Relaxed crystal structures

TlCuRe2O8 (P-3m1), relaxed in r2SCAN+rVV10:
{"group": "P-3m1", "cell": {"a": 5.751, "c": 7.135}, "sites": [["Tl", "1a", 0, 0, 0], ["Cu", "1b", 0, 0, 0.5], ["Re", "2d", "1/3", "2/3", 0.2457], ["O", "2d", "1/3", "2/3", 0.003], ["O", "6i", 0.168, 0.832, 0.3243]]}

CuRe2O8 (C2/m), relaxed in r2SCAN+rVV10:
{"group": "C2/m", "cell": {"a": 10.092, "b": 5.517, "c": 5.773, "beta": 86.67}, "sites": [["Cu", "2a", 0, 0, 0], ["Re", "4i", 0.349, 0, 0.2861], ["O", "4i", 0.3034, 0, 0.5763], ["O", "4i", 0.2117, 0, 0.125], ["O", "8j", 0.4469, 0.2549, 0.2239]]}

Cu3O4 (C2/m), relaxed in r2SCAN+rVV10:
{"group": "C2/m", "cell": {"a": 10.844, "b": 2.802, "c": 4.998, "beta": 110.34}, "sites": [["Cu", "2a", 0, 0, 0], ["Cu", "4i", 0.6362, 0, 0.5993], ["O", "4i", 0.1366, 0, 0.3484], ["O", "4i", 0.1276, 0, 0.835]]}

Cu2O3 (P21/m), relaxed in r2SCAN+rVV10:
{"group": "P2_1/m", "cell": {"a": 5.69, "b": 5.566, "c": 3.199, "beta": 79.72}, "sites": [["Cu", "2a", 0, 0, 0], ["Cu", "2e", 0.498, 0.25, 0.0108], ["O", "4f", 0.3261, 0.0022, 0.8367], ["O", "2e", 0.008, 0.25, 0.3608]]}

Re2O7 (C2/m), relaxed in r2SCAN+rVV10:
{"group": "C2/m", "cell": {"a": 5.547, "b": 5.677, "c": 7.944, "beta": 108.27}, "sites": [["Re", "4i", 0.2129, 0, 0.2393], ["O", "2a", 0, 0, 0], ["O", "4i", 0.2231, 0, 0.455], ["O", "8j", 0.0977, 0.2641, 0.7742]]}

Tl2Cu3O4 (C2/m), relaxed in r2SCAN+rVV10:
{"group": "C2/m", "cell": {"a": 10.931, "b": 5.463, "c": 5.373, "beta": 116.19}, "sites": [["Tl", "4i", 0.3143, 0, 0.3438], ["Cu", "2a", 0, 0, 0], ["Cu", "2b", 0, 0.5, 0], ["Cu", "2c", 0, 0, 0.5], ["O", "8j", 0.0272, 0.2475, 0.7772]]}

Tl2Cu2O3 (C2/m), relaxed in r2SCAN+rVV10:
{"group": "C2/m", "cell": {"a": 11.678, "b": 3.853, "c": 6.087, "beta": 122.6}, "sites": [["Tl", "4i", 0.5924, 0, 0.3405], ["Cu", "4i", 0.1645, 0, 0.0024], ["O", "2a", 0, 0, 0], ["O", "4i", 0.3258, 0, -0.0062]]}

Tl2Cu3O4 (Cmmm), relaxed in r2SCAN+rVV10:
{"group": "Cmmm", "cell": {"a": 7.726, "b": 9.827, "c": 3.855}, "sites": [["Tl", "4j", 0, 0.1815, 0.5], ["Cu", "4g", 0.2461, 0, 0], ["Cu", "2c", 0.5, 0, 0.5], ["O", "2a", 0, 0, 0], ["O", "2b", 0.5, 0, 0], ["O", "4h", 0.2559, 0, 0.5]]}

Tl2Cu2O3 (C2/m), relaxed in r2SCAN:
{"group": "C2/m", "cell": {"a": 11.679, "b": 3.864, "c": 6.327, "beta": 120.93}, "sites": [["Tl", "4i", 0.5882, 0, 0.3242], ["Cu", "4i", 0.1642, 0, 0.0019], ["O", "2a", 0, 0, 0], ["O", "4i", 0.3268, 0, -0.0026]]}
